Relaxed structures: P3121 Te(10-10) on P42/mnm MnO2(100)

1 cell of Te(10-10) on 2 of MnO2(100), with [1-210] along [010]; the film is strained by −1.9% and −3.8% in the plane and +4.4% along its normal. The learned potential PET-MAD placed the film on the substrate, for up to three pairs of terminations. DFT then relaxed up to 6 Å on each side of the interface, with the rest of the substrate held and the rest of the film rigid, and the same atoms of each slab alone.

The interface (Mn20O40Te18), relaxed in r2SCAN+rVV10:
78
Lattice="0 4.3807 0 -5.7249 0 0 0 0 60.48" pbc="T T F"
O -2.865 2.79 6.933
O -0.003 2.79 6.933
Mn -4.296 2.264 7.907
Mn -1.433 2.264 7.907
O -5.723 1.186 8.678
O -2.861 1.186 8.678
O -4.294 3.455 9.302
O -1.432 3.455 9.302
Mn -2.862 4.377 10.114
Mn 0 4.377 10.114
O -4.293 0.852 10.961
O -1.431 0.852 10.961
O -2.863 3.041 11.472
O 0 3.041 11.472
Mn -4.294 2.19 12.327
Mn -1.431 2.19 12.327
O -2.862 1.333 13.184
O 0 1.333 13.184
O -4.294 3.524 13.661
O -1.431 3.524 13.661
Mn -2.862 0 14.518
Mn 0 0 14.518
O -4.294 0.857 15.375
O -1.431 0.857 15.375
O -2.862 3.047 15.851
O 0 3.047 15.851
Mn -4.294 2.19 16.708
Mn -1.431 2.19 16.708
O -2.862 1.333 17.565
O 0 1.333 17.565
O -4.294 3.524 18.042
O -1.431 3.524 18.042
Mn -2.862 0 18.898
Mn 0 0 18.898
O -4.294 0.857 19.755
O -1.431 0.857 19.755
O -2.862 3.047 20.232
O 0 3.047 20.232
Mn -4.294 2.19 21.089
Mn -1.431 2.19 21.089
O -2.862 1.333 21.946
O 0 1.333 21.946
O -4.294 3.524 22.422
O -1.431 3.524 22.422
Mn -2.862 0 23.279
Mn 0 0 23.279
O -4.294 0.861 24.127
O -1.432 0.861 24.126
O -2.864 3.06 24.659
O 0 3.058 24.658
Mn -4.294 2.192 25.485
Mn -1.434 2.192 25.481
O -2.863 1.281 26.316
O -0.003 1.279 26.312
O -4.301 3.393 26.908
O -1.43 3.395 26.901
Mn -2.862 0.032 27.634
Mn -0.01 0.056 27.631
O -4.297 0.665 28.598
O -1.435 0.65 28.61
Te -3.117 2.217 30.687
Te -5.039 4.007 31.731
Te -1.276 2.239 32.782
Te -3.284 4.295 34.769
Te -5.234 1.703 35.854
Te -1.416 4.282 36.915
Te -3.32 2.087 38.827
Te -5.234 3.894 39.892
Te -1.416 2.092 40.953
Te -3.32 4.277 42.864
Te -5.234 1.703 43.93
Te -1.416 4.282 44.991
Te -3.32 2.087 46.902
Te -5.234 3.894 47.968
Te -1.466 2.116 49.029
Te -3.563 4.325 51.057
Te -5.489 1.732 52.204
Te -1.728 4.372 53.179

The strained slab of P3121 Te(10-10) alone (Te18), relaxed in r2SCAN+rVV10:
18
Lattice="0 4.3807 0 -5.7249 0 0 0 0 35.84" pbc="T T F"
Te -3.104 2.201 6.7
Te -5.067 3.952 7.701
Te -1.261 2.156 8.78
Te -3.324 4.322 10.806
Te -5.29 1.709 11.868
Te -1.472 4.287 12.93
Te -3.376 2.092 14.841
Te -5.29 3.899 15.906
Te -1.472 2.097 16.968
Te -3.376 4.282 18.879
Te -5.29 1.709 19.944
Te -1.472 4.287 21.006
Te -3.376 2.092 22.917
Te -5.29 3.899 23.982
Te -1.522 2.122 25.043
Te -3.619 4.33 27.072
Te -5.545 1.738 28.218
Te -1.784 4.377 29.193
